Relaxed structures: Pm-3m ScAl3(110) on Cmcm CaTi2O4(001)

5 cells of ScAl3(110) on 8 of CaTi2O4(001), with [1-1-2] along [1-10]; the film is strained by +2.4% and −1.2% in the plane and +0.1% along its normal. The learned potential PET-MAD placed the film on the substrate, for up to three pairs of terminations. DFT then relaxed up to 6 Å on each side of the interface, with the rest of the substrate held and the rest of the film rigid, and the same atoms of each slab alone.

The interface (60 Al, 24 Ca, 96 O, 20 Sc and 48 Ti atoms), relaxed in r2SCAN+rVV10:
248
Lattice="-3.0701 9.6996 0 -12.2804 0 0 0 0 38.4" pbc="T T F"
Ca -12.276 1.045 6.618
Ca -9.206 1.045 6.618
Ca -6.136 1.045 6.618
Ca -3.066 1.045 6.618
O -12.278 4.346 6.591
O -9.208 4.346 6.591
O -6.138 4.346 6.591
O -3.068 4.346 6.591
Ca -13.812 5.895 6.618
Ca -10.741 5.895 6.618
Ca -7.671 5.895 6.618
Ca -4.601 5.895 6.618
O -13.813 9.196 6.591
O -10.743 9.196 6.591
O -7.673 9.196 6.591
O -4.603 9.196 6.591
O -10.743 2.244 7.855
O -7.673 2.244 7.855
O -4.603 2.244 7.855
O -1.533 2.244 7.855
O -12.278 7.094 7.855
O -9.208 7.094 7.855
O -6.138 7.094 7.855
O -3.068 7.094 7.855
Ti -12.276 3.653 8.3
Ti -9.206 3.653 8.3
Ti -6.135 3.653 8.3
Ti -3.065 3.653 8.3
Ti -13.811 8.502 8.3
Ti -10.741 8.502 8.3
Ti -7.67 8.502 8.3
Ti -4.6 8.502 8.3
O -13.812 4.849 8.995
O -10.742 4.849 8.995
O -7.672 4.849 8.995
O -4.602 4.849 8.995
O -15.347 9.698 8.995
O -12.277 9.698 8.995
O -9.207 9.698 8.995
O -6.137 9.698 8.995
Ti -10.743 1.206 9.637
Ti -7.673 1.206 9.637
Ti -4.603 1.206 9.637
Ti -1.533 1.206 9.637
Ti -12.278 6.056 9.637
Ti -9.208 6.056 9.637
Ti -6.138 6.056 9.637
Ti -3.068 6.056 9.637
O -12.28 2.586 10.037
O -9.209 2.586 10.037
O -6.139 2.586 10.037
O -3.069 2.586 10.037
O -13.814 7.436 10.037
O -10.744 7.436 10.037
O -7.674 7.436 10.037
O -4.604 7.436 10.037
O -10.745 0.594 11.466
O -7.675 0.594 11.466
O -4.605 0.594 11.466
O -1.535 0.594 11.466
Ca -10.745 3.679 11.466
Ca -7.675 3.679 11.466
Ca -4.605 3.679 11.466
Ca -1.535 3.679 11.466
O -12.28 5.444 11.466
O -9.21 5.444 11.466
O -6.14 5.444 11.466
O -3.07 5.444 11.466
Ca -12.28 8.528 11.466
Ca -9.21 8.528 11.466
Ca -6.14 8.528 11.466
Ca -3.07 8.528 11.466
O -12.28 2.589 12.901
O -9.21 2.589 12.901
O -6.14 2.589 12.901
O -3.07 2.589 12.901
O -13.815 7.438 12.901
O -10.745 7.438 12.901
O -7.675 7.438 12.901
O -4.605 7.438 12.901
Ti -10.745 1.2 13.33
Ti -7.675 1.2 13.33
Ti -4.605 1.2 13.33
Ti -1.535 1.2 13.33
Ti -12.28 6.05 13.33
Ti -9.21 6.05 13.33
Ti -6.14 6.05 13.33
Ti -3.07 6.05 13.33
O -9.21 0 13.973
O -6.14 0 13.973
O -3.07 0 13.973
O 0 0 13.973
O -10.745 4.85 13.973
O -7.675 4.85 13.973
O -4.605 4.85 13.973
O -1.535 4.85 13.973
Ti -12.28 3.65 14.615
Ti -9.21 3.65 14.615
Ti -6.14 3.65 14.615
Ti -3.07 3.65 14.615
Ti -13.815 8.499 14.615
Ti -10.745 8.499 14.615
Ti -7.675 8.499 14.615
Ti -4.605 8.499 14.615
O -10.745 2.261 15.044
O -7.675 2.261 15.044
O -4.605 2.261 15.044
O -1.535 2.261 15.044
O -12.28 7.111 15.044
O -9.21 7.111 15.044
O -6.14 7.111 15.044
O -3.07 7.111 15.044
O -12.256 4.281 16.422
O -9.212 4.273 16.445
O -6.146 4.263 16.443
O -3.069 4.3 16.399
O -13.823 9.132 16.449
O -10.754 9.1 16.442
O -7.673 9.102 16.434
O -4.58 9.109 16.439
Ca -6.144 1.145 16.48
Ca -3.046 1.146 16.479
Ca -12.278 1.187 16.525
Ca -9.22 1.178 16.513
Ca -13.807 6.041 16.504
Ca -10.755 6.045 16.529
Ca -7.673 6.018 16.483
Ca -4.596 6.034 16.486
O -4.598 2.321 17.809
O -10.745 2.307 17.938
O -7.678 2.275 17.892
O -1.501 2.329 17.864
O -9.182 7.137 17.905
O -12.323 7.171 17.936
O -6.109 7.166 17.869
O -3.069 7.223 17.914
Ti -6.133 3.6 18.322
Ti -9.221 3.657 18.314
Ti -3.07 3.68 18.311
Ti -10.776 8.512 18.344
Ti -7.653 8.5 18.332
Ti -13.8 8.559 18.346
Ti -12.295 3.691 18.35
Ti -4.629 8.476 18.422
O -3.031 0.107 18.723
O -13.817 4.986 18.691
O -9.244 0.11 18.805
O -6.118 0.072 18.816
O -7.658 4.893 18.836
O -4.585 4.951 18.808
O -10.772 4.932 18.871
O -0.024 0.075 19.013
Ti -4.521 1.226 19.474
Ti -6.151 6.045 19.498
Ti -7.696 1.175 19.601
Ti -9.216 6.018 19.561
Ti -2.961 6.129 19.601
Ti -1.609 1.377 19.683
Ti -10.749 1.245 19.781
Ti -12.378 6.116 19.755
O -3.065 2.673 19.878
O -6.102 2.486 19.985
O -12.246 2.622 19.997
O -9.162 2.623 20.046
O -10.728 7.372 19.956
O -7.648 7.446 20.04
O -13.792 7.602 20.133
O -4.548 7.376 20.179
Sc -3.679 8.988 21.351
Sc -11.711 3.75 21.637
Al -13.139 8.592 21.671
Al -8.857 2.874 21.804
Al -7.498 6.943 21.815
Sc -5.977 2.089 21.944
Al -2.102 4.862 21.893
Sc -10.354 7.812 21.852
Al -3.271 0.811 21.956
Sc -4.757 5.994 21.975
Al -10.908 1.27 22.931
Al -8.096 0.516 23.044
Al -9.538 5.304 22.961
Al -12.33 6.234 23.149
Al -1.319 2.293 23.157
Al -6.809 4.451 23.241
Al -4.016 3.441 23.329
Al -8.386 9.268 23.308
Al -2.774 7.232 23.384
Al -5.606 8.284 23.396
Sc -8.829 2.893 24.635
Al -11.574 3.817 24.613
Al -3.574 9.694 24.635
Sc -7.63 6.776 24.717
Al -10.364 7.733 24.703
Sc -13.07 8.718 24.686
Sc -3.318 0.994 24.802
Al -6.079 1.964 24.751
Sc -2.03 4.824 24.776
Al -4.836 5.829 24.786
Al -8.052 0.485 26.119
Al -10.817 1.449 26.098
Al -1.254 2.397 26.123
Al -6.836 4.358 26.138
Al -9.61 5.313 26.113
Al -12.328 6.285 26.135
Al -4.068 3.406 26.164
Al -2.815 7.285 26.157
Al -5.584 8.235 26.151
Al -8.384 9.211 26.15
Al -3.291 0.963 27.595
Sc -6.056 1.933 27.605
Al -8.817 2.903 27.595
Sc -11.582 3.873 27.605
Al -2.063 4.843 27.595
Sc -4.828 5.813 27.605
Al -7.589 6.783 27.595
Sc -10.354 7.753 27.605
Al -13.115 8.723 27.595
Sc -3.6 9.693 27.605
Al -8.036 0.477 29.057
Al -10.83 1.45 29.062
Al -1.281 2.417 29.057
Al -4.076 3.39 29.062
Al -6.808 4.357 29.057
Al -9.602 5.33 29.062
Al -12.334 6.297 29.057
Al -2.848 7.269 29.062
Al -5.579 8.237 29.057
Al -8.374 9.209 29.062
Sc -3.291 0.962 30.453
Sc -8.817 2.902 30.453
Sc -2.063 4.842 30.453
Sc -7.589 6.782 30.453
Sc -13.115 8.722 30.453
Al -6.053 1.935 30.66
Al -11.579 3.876 30.66
Al -4.824 5.815 30.66
Al -10.351 7.755 30.66
Al -3.596 9.695 30.66
Al -7.98 0.452 31.861
Al -10.882 1.475 31.861
Al -1.226 2.392 31.861
Al -4.127 3.415 31.861
Al -6.752 4.332 31.861
Al -9.653 5.355 31.861
Al -12.278 6.272 31.861
Al -2.899 7.295 31.861
Al -5.524 8.212 31.861
Al -8.425 9.235 31.861

The strained slab of Pm-3m ScAl3(110) alone (60 Al and 20 Sc atoms), relaxed in r2SCAN+rVV10:
80
Lattice="-3.0701 9.6996 0 -12.2804 0 0 0 0 24" pbc="T T F"
Sc -0.509 0.024 6.984
Al -3.272 0.994 6.994
Sc -6.035 1.964 6.984
Al -8.798 2.934 6.994
Sc -11.561 3.904 6.984
Al -2.044 4.874 6.994
Sc -4.807 5.843 6.984
Al -7.57 6.814 6.994
Sc -10.333 7.783 6.984
Al -13.096 8.754 6.994
Al -8.028 0.51 8.387
Al -10.796 1.477 8.387
Al -1.274 2.45 8.387
Al -4.042 3.417 8.387
Al -6.8 4.39 8.387
Al -9.568 5.356 8.387
Al -12.326 6.33 8.387
Al -2.814 7.296 8.387
Al -5.572 8.27 8.387
Al -8.34 9.236 8.387
Al -0.508 0.023 9.869
Sc -3.271 0.993 9.922
Al -6.034 1.963 9.869
Sc -8.797 2.933 9.922
Al -11.56 3.903 9.869
Sc -2.043 4.873 9.922
Al -4.806 5.843 9.869
Sc -7.569 6.813 9.922
Al -10.332 7.783 9.869
Sc -13.095 8.753 9.922
Al -8.012 0.5 11.296
Al -10.81 1.485 11.296
Al -1.258 2.44 11.296
Al -4.056 3.425 11.296
Al -6.784 4.38 11.296
Al -9.582 5.365 11.296
Al -12.31 6.32 11.296
Al -2.828 7.305 11.296
Al -5.556 8.26 11.296
Al -8.354 9.245 11.296
Sc -0.508 0.023 12.772
Al -3.269 0.993 12.762
Sc -6.034 1.963 12.772
Al -8.796 2.933 12.762
Sc -11.56 3.902 12.772
Al -2.041 4.872 12.762
Sc -4.806 5.842 12.772
Al -7.567 6.812 12.762
Sc -10.332 7.782 12.772
Al -13.094 8.752 12.762
Al -8.014 0.507 14.224
Al -10.808 1.479 14.229
Al -1.26 2.447 14.224
Al -4.054 3.419 14.229
Al -6.786 4.386 14.224
Al -9.58 5.359 14.229
Al -12.312 6.326 14.224
Al -2.826 7.299 14.229
Al -5.558 8.266 14.224
Al -8.352 9.239 14.229
Sc -3.27 0.991 15.62
Sc -8.796 2.931 15.62
Sc -2.042 4.871 15.62
Sc -7.568 6.811 15.62
Sc -13.094 8.751 15.62
Al -0.505 0.025 15.827
Al -6.031 1.965 15.827
Al -11.557 3.905 15.827
Al -4.803 5.845 15.827
Al -10.329 7.785 15.827
Al -7.958 0.482 17.028
Al -10.86 1.504 17.028
Al -1.204 2.422 17.028
Al -4.106 3.445 17.028
Al -6.73 4.362 17.028
Al -9.632 5.384 17.028
Al -12.257 6.302 17.028
Al -2.878 7.324 17.028
Al -5.502 8.242 17.028
Al -8.404 9.264 17.028

The interface (60 Al, 24 Ca, 96 O, 20 Sc and 48 Ti atoms), relaxed in r2SCAN+rVV10:
248
Lattice="-3.0701 9.6996 0 -12.2804 0 0 0 0 38.4" pbc="T T F"
Ca -12.276 1.045 6.603
Ca -9.206 1.045 6.603
Ca -6.136 1.045 6.603
Ca -3.066 1.045 6.603
O -12.278 4.346 6.576
O -9.208 4.346 6.576
O -6.138 4.346 6.576
O -3.068 4.346 6.576
Ca -13.812 5.895 6.603
Ca -10.741 5.895 6.603
Ca -7.671 5.895 6.603
Ca -4.601 5.895 6.603
O -13.813 9.196 6.576
O -10.743 9.196 6.576
O -7.673 9.196 6.576
O -4.603 9.196 6.576
O -10.743 2.244 7.84
O -7.673 2.244 7.84
O -4.603 2.244 7.84
O -1.533 2.244 7.84
O -12.278 7.094 7.84
O -9.208 7.094 7.84
O -6.138 7.094 7.84
O -3.068 7.094 7.84
Ti -12.276 3.653 8.285
Ti -9.206 3.653 8.285
Ti -6.135 3.653 8.285
Ti -3.065 3.653 8.285
Ti -13.811 8.502 8.285
Ti -10.741 8.502 8.285
Ti -7.67 8.502 8.285
Ti -4.6 8.502 8.285
O -13.812 4.849 8.979
O -10.742 4.849 8.979
O -7.672 4.849 8.979
O -4.602 4.849 8.979
O -15.347 9.698 8.979
O -12.277 9.698 8.979
O -9.207 9.698 8.979
O -6.137 9.698 8.979
Ti -10.743 1.206 9.621
Ti -7.673 1.206 9.621
Ti -4.603 1.206 9.621
Ti -1.533 1.206 9.621
Ti -12.278 6.056 9.621
Ti -9.208 6.056 9.621
Ti -6.138 6.056 9.621
Ti -3.068 6.056 9.621
O -12.28 2.586 10.021
O -9.209 2.586 10.021
O -6.139 2.586 10.021
O -3.069 2.586 10.021
O -13.814 7.436 10.021
O -10.744 7.436 10.021
O -7.674 7.436 10.021
O -4.604 7.436 10.021
O -10.745 0.594 11.451
O -7.675 0.594 11.451
O -4.605 0.594 11.451
O -1.535 0.594 11.451
Ca -10.745 3.679 11.451
Ca -7.675 3.679 11.451
Ca -4.605 3.679 11.451
Ca -1.535 3.679 11.451
O -12.28 5.444 11.451
O -9.21 5.444 11.451
O -6.14 5.444 11.451
O -3.07 5.444 11.451
Ca -12.28 8.528 11.451
Ca -9.21 8.528 11.451
Ca -6.14 8.528 11.451
Ca -3.07 8.528 11.451
O -12.28 2.589 12.886
O -9.21 2.589 12.886
O -6.14 2.589 12.886
O -3.07 2.589 12.886
O -13.815 7.438 12.886
O -10.745 7.438 12.886
O -7.675 7.438 12.886
O -4.605 7.438 12.886
Ti -10.745 1.2 13.315
Ti -7.675 1.2 13.315
Ti -4.605 1.2 13.315
Ti -1.535 1.2 13.315
Ti -12.28 6.05 13.315
Ti -9.21 6.05 13.315
Ti -6.14 6.05 13.315
Ti -3.07 6.05 13.315
O -9.21 0 13.957
O -6.14 0 13.957
O -3.07 0 13.957
O 0 0 13.957
O -10.745 4.85 13.957
O -7.675 4.85 13.957
O -4.605 4.85 13.957
O -1.535 4.85 13.957
Ti -12.28 3.65 14.6
Ti -9.21 3.65 14.6
Ti -6.14 3.65 14.6
Ti -3.07 3.65 14.6
Ti -13.815 8.499 14.6
Ti -10.745 8.499 14.6
Ti -7.675 8.499 14.6
Ti -4.605 8.499 14.6
O -10.745 2.261 15.029
O -7.675 2.261 15.029
O -4.605 2.261 15.029
O -1.535 2.261 15.029
O -12.28 7.111 15.029
O -9.21 7.111 15.029
O -6.14 7.111 15.029
O -3.07 7.111 15.029
O -9.214 4.244 16.43
O -12.284 4.25 16.427
O -6.128 4.292 16.392
O -3.064 4.269 16.418
O -13.811 9.111 16.426
O -10.748 9.112 16.428
O -7.677 9.125 16.395
O -4.607 9.111 16.418
Ca -12.297 1.168 16.504
Ca -9.206 1.171 16.478
Ca -6.125 1.18 16.49
Ca -3.071 1.193 16.53
Ca -13.821 6.023 16.494
Ca -10.737 5.998 16.468
Ca -7.673 6.034 16.49
Ca -4.603 6.054 16.515
O -9.226 7.164 17.846
O -10.73 2.278 17.895
O -7.646 2.344 17.858
O -4.613 2.349 17.916
O -1.541 2.288 17.94
O -12.25 7.13 17.867
O -6.144 7.194 17.902
O -3.076 7.166 17.918
Ti -12.289 3.631 18.31
Ti -9.199 3.632 18.347
Ti -6.139 3.739 18.297
Ti -3.08 3.671 18.333
Ti -13.823 8.504 18.31
Ti -10.726 8.476 18.317
Ti -7.676 8.535 18.332
Ti -4.636 8.534 18.343
O -6.118 0.116 18.747
O -3.11 0.135 18.735
O -7.668 4.98 18.7
O -4.632 5.002 18.738
O -9.183 0.065 18.817
O -0.036 0.091 18.772
O -13.822 4.933 18.788
O -10.71 4.909 18.811
Ti -10.773 1.139 19.548
Ti -7.635 1.232 19.518
Ti -12.266 6.008 19.517
Ti -3.103 6.029 19.642
Ti -9.149 6.111 19.594
Ti -4.684 1.3 19.739
Ti -6.242 6.165 19.738
Ti -1.591 1.163 19.768
O -7.726 7.514 19.895
O -9.193 2.522 20.019
O -12.291 2.565 19.989
O -3.052 2.612 20.02
O -6.104 2.772 19.979
O -13.777 7.373 19.952
O -10.743 7.399 20.016
O -4.6 7.44 20.017
Al -5.66 3.936 21.396
Al -2.857 3.518 21.605
Al -4.277 8.417 21.564
Al -13.764 7.623 21.735
Al -9.263 1.952 21.784
Al -12.169 2.764 21.77
Al -10.947 6.841 21.776
Al -7.91 5.401 21.919
Al -6.813 9.514 21.86
Al -6.599 0.818 21.958
Al -12.96 5.165 22.796
Al -1.832 1.282 23.033
Sc -11.375 0.334 23.099
Sc -3.458 5.981 23.088
Al -6.141 7.087 23.103
Al -11.71 9.072 23.061
Sc -10.174 4.271 23.232
Al -7.385 3.148 23.297
Sc -8.893 8.021 23.272
Sc -4.609 2.169 23.403
Al -4.164 8.515 24.545
Al -9.382 1.744 24.637
Al -12.126 2.7 24.629
Al -2.596 3.668 24.592
Al -5.415 4.636 24.638
Al -10.935 6.621 24.63
Al -13.71 7.562 24.565
Al -6.869 9.443 24.64
Al -6.637 0.738 24.703
Al -8.128 5.609 24.677
Al -11.383 0.268 26.038
Sc -12.912 5.131 26.012
Al -3.384 6.096 26.027
Sc -1.841 1.254 26.056
Al -4.605 2.216 26.131
Sc -7.385 3.178 26.128
Al -10.152 4.168 26.078
Sc -6.133 7.064 26.084
Al -8.917 8.028 26.093
Sc -11.704 8.994 26.073
Al -6.621 0.761 27.544
Al -9.367 1.725 27.542
Al -12.148 2.701 27.544
Al -2.612 3.665 27.542
Al -5.393 4.641 27.544
Al -8.139 5.605 27.542
Al -10.92 6.581 27.544
Al -13.665 7.545 27.542
Al -4.165 8.521 27.544
Al -6.91 9.485 27.542
Sc -11.372 0.274 28.921
Sc -4.618 2.214 28.921
Sc -10.144 4.154 28.921
Sc -3.39 6.094 28.921
Sc -8.916 8.034 28.921
Al -1.854 1.244 28.994
Al -7.38 3.184 28.994
Al -12.906 5.124 28.994
Al -6.152 7.064 28.994
Al -11.678 9.004 28.994
Al -6.596 0.758 30.476
Al -9.392 1.729 30.475
Al -12.122 2.698 30.476
Al -2.637 3.669 30.475
Al -5.368 4.638 30.476
Al -8.164 5.609 30.475
Al -10.894 6.578 30.476
Al -13.69 7.549 30.475
Al -4.14 8.518 30.476
Al -6.936 9.489 30.475
Al -11.371 0.275 31.851
Sc -1.856 1.244 31.882
Al -4.617 2.215 31.851
Sc -7.382 3.184 31.882
Al -10.143 4.154 31.851
Sc -12.909 5.124 31.882
Al -3.389 6.095 31.851
Sc -6.154 7.064 31.882
Al -8.915 8.034 31.851
Sc -11.681 9.004 31.882

The strained slab of Pm-3m ScAl3(110) alone (60 Al and 20 Sc atoms), relaxed in r2SCAN+rVV10:
80
Lattice="-3.0701 9.6996 0 -12.2804 0 0 0 0 24" pbc="T T F"
Al -6.678 0.775 6.971
Al -9.295 1.687 6.973
Al -12.204 2.714 6.971
Al -2.54 3.627 6.974
Al -5.45 4.652 6.971
Al -8.065 5.567 6.974
Al -10.976 6.594 6.971
Al -13.593 7.508 6.974
Al -4.222 8.533 6.971
Al -6.837 9.447 6.974
Al -1.847 1.23 8.173
Al -7.374 3.171 8.176
Al -12.9 5.11 8.174
Al -6.145 7.05 8.174
Al -11.671 8.991 8.173
Sc -11.366 0.259 8.373
Sc -4.611 2.198 8.373
Sc -10.137 4.139 8.373
Sc -3.383 6.078 8.374
Sc -8.909 8.019 8.372
Al -6.625 0.745 9.773
Al -9.354 1.714 9.777
Al -12.151 2.685 9.773
Al -2.599 3.653 9.777
Al -5.397 4.625 9.773
Al -8.125 5.593 9.776
Al -10.923 6.566 9.773
Al -13.652 7.533 9.777
Al -4.169 8.505 9.773
Al -6.897 9.473 9.777
Al -11.365 0.259 11.222
Sc -1.849 1.229 11.241
Al -4.611 2.199 11.222
Sc -7.375 3.169 11.241
Al -10.137 4.139 11.222
Sc -12.901 5.109 11.241
Al -3.382 6.078 11.222
Sc -6.146 7.048 11.241
Al -8.909 8.019 11.221
Sc -11.673 8.989 11.241
Al -6.615 0.746 12.691
Al -9.36 1.71 12.689
Al -12.141 2.685 12.691
Al -2.606 3.65 12.689
Al -5.387 4.625 12.691
Al -8.132 5.59 12.689
Al -10.913 6.565 12.691
Al -13.658 7.53 12.689
Al -4.159 8.505 12.691
Al -6.904 9.47 12.689
Sc -11.366 0.259 14.068
Al -1.848 1.229 14.141
Sc -4.611 2.199 14.068
Al -7.374 3.169 14.141
Sc -10.137 4.138 14.068
Al -12.9 5.109 14.141
Sc -3.383 6.078 14.068
Al -6.146 7.049 14.141
Sc -8.909 8.018 14.068
Al -11.672 8.989 14.141
Al -6.589 0.743 15.623
Al -9.385 1.714 15.622
Al -12.115 2.683 15.623
Al -2.631 3.654 15.622
Al -5.361 4.623 15.623
Al -8.157 5.594 15.622
Al -10.887 6.563 15.623
Al -13.683 7.534 15.622
Al -4.133 8.503 15.623
Al -6.929 9.474 15.622
Al -11.365 0.259 16.998
Sc -1.85 1.229 17.029
Al -4.611 2.199 16.998
Sc -7.376 3.169 17.029
Al -10.137 4.139 16.998
Sc -12.902 5.109 17.029
Al -3.383 6.079 16.998
Sc -6.148 7.049 17.029
Al -8.909 8.019 16.998
Sc -11.674 8.989 17.029

The interface (60 Al, 24 Ca, 96 O, 20 Sc and 48 Ti atoms), relaxed in r2SCAN+rVV10:
248
Lattice="-3.0701 9.6996 0 -12.2804 0 0 0 0 40.32" pbc="T T F"
O -12.282 2.514 7.28
O -9.212 2.514 7.28
O -6.142 2.514 7.28
O -3.072 2.514 7.28
O -13.817 7.363 7.28
O -10.747 7.363 7.28
O -7.677 7.363 7.28
O -4.607 7.363 7.28
Ti -10.746 1.379 7.86
Ti -7.676 1.379 7.86
Ti -4.606 1.379 7.86
Ti -1.536 1.379 7.86
Ti -12.281 6.229 7.86
Ti -9.211 6.229 7.86
Ti -6.141 6.229 7.86
Ti -3.071 6.229 7.86
O -12.281 0.096 8.358
O -9.211 0.096 8.358
O -6.141 0.096 8.358
O -3.071 0.096 8.358
O -13.816 4.946 8.358
O -10.746 4.946 8.358
O -7.676 4.946 8.358
O -4.606 4.946 8.358
Ti -12.278 3.697 8.901
Ti -9.208 3.697 8.901
Ti -6.138 3.697 8.901
Ti -3.068 3.697 8.901
Ti -13.813 8.547 8.901
Ti -10.743 8.547 8.901
Ti -7.673 8.547 8.901
Ti -4.603 8.547 8.901
O -10.745 2.293 9.466
O -7.675 2.293 9.466
O -4.605 2.293 9.466
O -1.535 2.293 9.466
O -12.281 7.143 9.466
O -9.21 7.143 9.466
O -6.14 7.143 9.466
O -3.07 7.143 9.466
Ca -12.28 1.144 10.847
Ca -9.209 1.144 10.847
Ca -6.139 1.144 10.847
Ca -3.069 1.144 10.847
O -12.282 4.255 10.81
O -9.211 4.255 10.81
O -6.141 4.255 10.81
O -3.071 4.255 10.81
Ca -13.814 5.994 10.847
Ca -10.744 5.994 10.847
Ca -7.674 5.994 10.847
Ca -4.604 5.994 10.847
O -13.817 9.105 10.81
O -10.746 9.105 10.81
O -7.676 9.105 10.81
O -4.606 9.105 10.81
O -10.745 2.261 12.236
O -7.675 2.261 12.236
O -4.605 2.261 12.236
O -1.535 2.261 12.236
O -12.28 7.111 12.236
O -9.21 7.111 12.236
O -6.14 7.111 12.236
O -3.07 7.111 12.236
Ti -12.28 3.65 12.665
Ti -9.21 3.65 12.665
Ti -6.14 3.65 12.665
Ti -3.07 3.65 12.665
Ti -13.815 8.499 12.665
Ti -10.745 8.499 12.665
Ti -7.675 8.499 12.665
Ti -4.605 8.499 12.665
O -9.21 0 13.308
O -6.14 0 13.308
O -3.07 0 13.308
O 0 0 13.308
O -10.745 4.85 13.308
O -7.675 4.85 13.308
O -4.605 4.85 13.308
O -1.535 4.85 13.308
Ti -10.745 1.2 13.95
Ti -7.675 1.2 13.95
Ti -4.605 1.2 13.95
Ti -1.535 1.2 13.95
Ti -12.28 6.05 13.95
Ti -9.21 6.05 13.95
Ti -6.14 6.05 13.95
Ti -3.07 6.05 13.95
O -12.28 2.589 14.379
O -9.21 2.589 14.379
O -6.14 2.589 14.379
O -3.07 2.589 14.379
O -13.815 7.438 14.379
O -10.745 7.438 14.379
O -7.675 7.438 14.379
O -4.605 7.438 14.379
O -10.745 0.594 15.815
O -7.675 0.594 15.815
O -4.605 0.594 15.815
O -1.535 0.594 15.815
Ca -10.745 3.679 15.815
Ca -7.675 3.679 15.815
Ca -4.605 3.679 15.815
Ca -1.535 3.679 15.815
O -12.28 5.444 15.815
O -9.21 5.444 15.815
O -6.14 5.444 15.815
O -3.07 5.444 15.815
Ca -12.28 8.528 15.815
Ca -9.21 8.528 15.815
Ca -6.14 8.528 15.815
Ca -3.07 8.528 15.815
O -12.284 2.551 17.204
O -3.061 2.56 17.25
O -13.82 7.41 17.213
O -9.222 2.614 17.271
O -6.136 2.587 17.262
O -7.674 7.442 17.264
O -4.589 7.421 17.262
O -10.763 7.461 17.27
Ti -10.761 1.227 17.642
Ti -12.302 6.078 17.646
Ti -7.686 1.218 17.67
Ti -4.601 1.186 17.683
Ti -1.516 1.178 17.673
Ti -6.13 6.045 17.677
Ti -3.049 6.035 17.67
Ti -9.22 6.068 17.677
O -9.237 0.006 18.252
O -6.154 0.01 18.295
O -4.585 4.826 18.292
O -1.528 4.805 18.261
O -10.771 4.857 18.256
O -7.675 4.858 18.256
O -15.336 9.663 18.262
O -6.117 9.67 18.296
Ti -7.683 8.534 18.947
Ti -12.273 3.622 18.963
Ti -3.065 3.588 18.953
Ti -9.206 3.74 18.977
Ti -6.154 3.69 18.95
Ti -13.81 8.473 18.997
Ti -4.588 8.463 18.968
Ti -10.765 8.564 18.978
O -4.585 2.244 19.409
O -1.52 2.206 19.405
O -10.772 2.284 19.373
O -7.67 2.32 19.399
O -12.317 7.117 19.392
O -6.113 7.103 19.404
O -3.038 7.069 19.416
O -9.224 7.162 19.407
Ca -9.23 1.232 20.628
O -12.234 4.291 20.591
Ca -10.773 6.008 20.649
O -13.778 9.224 20.585
Ca -6.11 1.246 20.749
Ca -13.831 5.761 20.706
Ca -4.572 5.898 20.735
Ca -12.281 1.018 20.77
Ca -3.043 1.058 20.825
O -3.148 4.079 20.822
O -6.207 4.286 20.799
Ca -7.632 6.198 20.814
O -7.724 9.077 20.83
O -10.777 9.263 20.824
O -9.166 4.417 20.854
O -4.662 8.941 20.853
Al -3.496 3.534 22.606
Al -4.917 8.332 22.63
Al -6.265 4.009 22.674
Al -9.095 4.545 22.74
Al -7.891 8.829 22.7
Al -10.796 9.313 22.709
Al -1.157 2.27 23.228
Al -2.366 7.203 23.195
Al -10.286 1.03 23.295
Al -12.101 6.171 23.259
Al -7.122 6.407 23.954
Al -8.25 2.475 24.149
Al -2.923 0.569 24.245
Sc -5.57 1.567 24.253
Sc -11.163 3.559 24.419
Al -1.691 4.654 24.38
Sc -4.414 5.612 24.366
Sc -9.826 7.301 24.369
Al -12.662 8.447 24.501
Sc -3.204 9.52 24.573
Al -3.604 3.096 25.744
Al -6.34 4.011 25.724
Al -7.572 0.129 25.775
Al -9.092 4.946 25.776
Al -5.196 7.968 25.8
Al -7.924 8.886 25.778
Al -10.354 1.165 25.933
Al -0.899 2.189 25.909
Al -11.901 6.004 25.899
Al -2.405 7.004 25.892
Al -5.596 1.624 27.213
Al -4.404 5.506 27.247
Sc -7.143 6.452 27.187
Sc -2.871 0.655 27.26
Sc -8.33 2.592 27.256
Al -11.122 3.585 27.28
Sc -1.648 4.564 27.314
Al -9.885 7.433 27.261
Sc -12.655 8.433 27.344
Al -3.171 9.406 27.328
Al -7.614 0.18 28.741
Al -10.359 1.145 28.739
Al -0.859 2.12 28.741
Al -3.604 3.085 28.739
Al -6.385 4.06 28.741
Al -9.131 5.025 28.739
Al -11.912 6 28.741
Al -2.377 6.965 28.739
Al -5.157 7.94 28.741
Al -7.903 8.905 28.739
Sc -5.61 1.633 30.118
Sc -11.136 3.573 30.118
Sc -4.382 5.513 30.118
Sc -9.908 7.453 30.118
Sc -3.154 9.393 30.118
Al -2.846 0.664 30.191
Al -8.372 2.604 30.191
Al -1.618 4.544 30.191
Al -7.144 6.484 30.191
Al -12.67 8.423 30.191
Al -7.588 0.178 31.673
Al -10.384 1.149 31.672
Al -0.834 2.118 31.673
Al -3.63 3.089 31.672
Al -6.36 4.058 31.673
Al -9.156 5.029 31.672
Al -11.886 5.998 31.673
Al -2.401 6.968 31.672
Al -5.132 7.938 31.673
Al -7.928 8.908 31.672
Al -5.609 1.634 33.048
Al -11.136 3.574 33.048
Al -4.381 5.514 33.048
Al -9.908 7.454 33.048
Al -3.153 9.394 33.048
Sc -2.849 0.664 33.079
Sc -8.375 2.604 33.079
Sc -1.621 4.544 33.079
Sc -7.147 6.484 33.079
Sc -12.673 8.424 33.079
